Relaxed structures from a DFT study of these cases:
- the reaction Hf(OiPr)2* + iPrOH(g) → Hf(OiPr)3* + H* (on O) at a top Hf atom (originally bonded to 6 O) on bare monoclinic HfO2(-111)
- a top Hf atom (originally bonded to 6 O) carrying 2 OiPr (the surface has 2 H on its O atoms) on bare monoclinic HfO2(-111)
- a top Hf atom (originally bonded to 6 O) carrying 3 OiPr (the surface has 3 H on its O atoms) on bare monoclinic HfO2(-111)

They can include metastable forms and reference structures, such as a clean host or a free molecule. Learned potentials proposed many of the starting structures, and made any amorphous part.

A slab (C9H24Hf36O75), relaxed in r2SCAN+rVV10 with the first 36 atoms held:
144
Lattice="11.8704 0 0 -4.9449 11.0328 0 0 0 27.5" pbc="T T F"
O 7.925 3.174 6
O 2.319 6.852 6
O -3.286 10.529 6
O 10.59 0.415 6.448
O 4.985 4.093 6.448
O -0.62 7.771 6.448
O 4.385 0.5 6.553
O -1.22 4.177 6.553
O 5.045 7.855 6.553
O 8.164 0.628 6.949
Hf 9.442 2.306 6.904
O 2.559 4.306 6.949
Hf 3.837 5.984 6.904
O -3.046 7.983 6.949
Hf -1.768 9.662 6.904
O 1.771 1.988 7.136
O 8.036 5.665 7.136
O 2.431 9.343 7.136
Hf 3.791 2.556 7.16
Hf -1.815 6.234 7.16
Hf 4.451 9.911 7.16
Hf 6.25 0.095 7.445
Hf 0.579 0.316 7.425
Hf 0.645 3.773 7.445
Hf 6.844 3.994 7.425
Hf 6.91 7.45 7.445
Hf 1.239 7.671 7.425
O 5.826 2.099 7.943
O 0.221 5.776 7.943
O 6.486 9.454 7.943
O -0.571 2.208 8.154
O 5.695 5.886 8.154
O 0.089 9.564 8.154
O 8.513 3.061 8.492
O 2.908 6.738 8.492
O -2.697 10.416 8.492
O 3.725 2.91 9.117
O -1.871 6.57 9.12
O 4.399 10.275 9.127
O 6.642 0.18 9.494
O 1.032 3.85 9.495
O 7.294 7.533 9.498
O 0.229 0.278 9.712
O 6.491 3.953 9.743
O 0.885 7.629 9.728
Hf 5.508 2.031 10.022
Hf -0.104 5.711 10.034
Hf 6.132 9.378 10.022
O 4.21 0.43 10.147
O -1.372 4.096 10.213
O 4.863 7.784 10.174
Hf -0.301 2.245 10.251
Hf 5.968 5.941 10.312
Hf 0.38 9.61 10.264
Hf 8.539 3.521 10.524
Hf 2.913 7.208 10.499
Hf -2.663 10.897 10.476
O 9.683 1.677 10.628
O 4.045 5.35 10.589
O -1.559 9.038 10.584
Hf 2.759 3.797 10.742
Hf -2.834 7.454 10.712
Hf 8.362 0.1 10.765
O 2.432 9.202 11.041
O 1.699 1.842 11.076
O 8.027 5.514 11.052
O 7.253 1.931 11.26
O 1.608 5.603 11.289
O -3.986 9.297 11.256
O 4.42 2.795 11.572
O -1.122 6.545 11.602
O 5.178 10.229 11.621
O 6.034 6.509 12.329
O 0.448 10.163 12.253
O -0.224 2.868 12.449
H 0.084 3.796 12.493
O 3.263 7.252 12.582
O -2.341 10.938 12.589
O 8.897 3.615 12.657
O 8.057 0.048 12.846
O 2.4 3.689 12.849
O -3.183 7.377 12.789
Hf 1.541 1.72 13.25
O 6.43 3.846 13.188
Hf 7.716 5.408 13.206
Hf 2.1 9.154 13.297
Hf -3.605 9.34 13.312
Hf 7.694 2.073 13.446
O 0.842 7.508 13.403
O 0.265 0.127 13.52
Hf 4.513 3.211 13.5
Hf 2.04 5.734 13.509
Hf -1.129 6.931 13.56
Hf 5.176 10.591 13.581
O 5.758 1.509 13.862
O 0.08 5.124 13.871
Hf 4.899 7.169 13.905
O 6.403 8.8 13.948
Hf -0.478 10.844 13.853
O 4.107 5.151 13.987
O 9.7 1.494 14.175
O -1.725 8.975 14.192
O 3.314 1.648 14.284
O -2.385 5.482 14.264
O 3.951 9.084 14.269
Hf -1.434 3.567 14.451
O 1.012 9.92 14.763
O 0.509 2.468 14.916
O 6.583 6.213 14.878
O 8.158 3.268 15.166
O 2.852 6.768 15.192
H 6.44 5.536 15.547
H 2.388 7.493 15.627
H 1.629 0.982 15.79
H 7.098 1.606 15.835
H 5.659 3.674 15.919
C 1.002 1.829 16.112
H -0.937 6.236 16.078
C 7.508 2.559 16.232
H 2.639 3.23 16.251
O -1.149 4.204 16.301
H 11.128 0.586 16.381
H 8.564 5.679 16.623
C 6.323 3.37 16.737
C 1.879 2.785 16.896
C -1.18 5.486 16.867
C -0.106 1.253 16.966
H 9.178 1.464 17.009
H 6.678 4.274 17.242
H 1.266 3.576 17.316
H -0.716 2.053 17.379
C 8.434 2.171 17.364
H 5.725 2.798 17.448
C -2.561 5.834 17.401
H 0.889 5.562 17.51
H 2.385 2.259 17.709
H -2.597 6.879 17.717
H 0.327 0.677 17.786
H 8.946 3.044 17.766
C -0.11 5.647 17.938
H 7.858 1.689 18.158
H 9.069 5.209 18.265
H -0.195 6.63 18.406
H -0.232 4.884 18.71
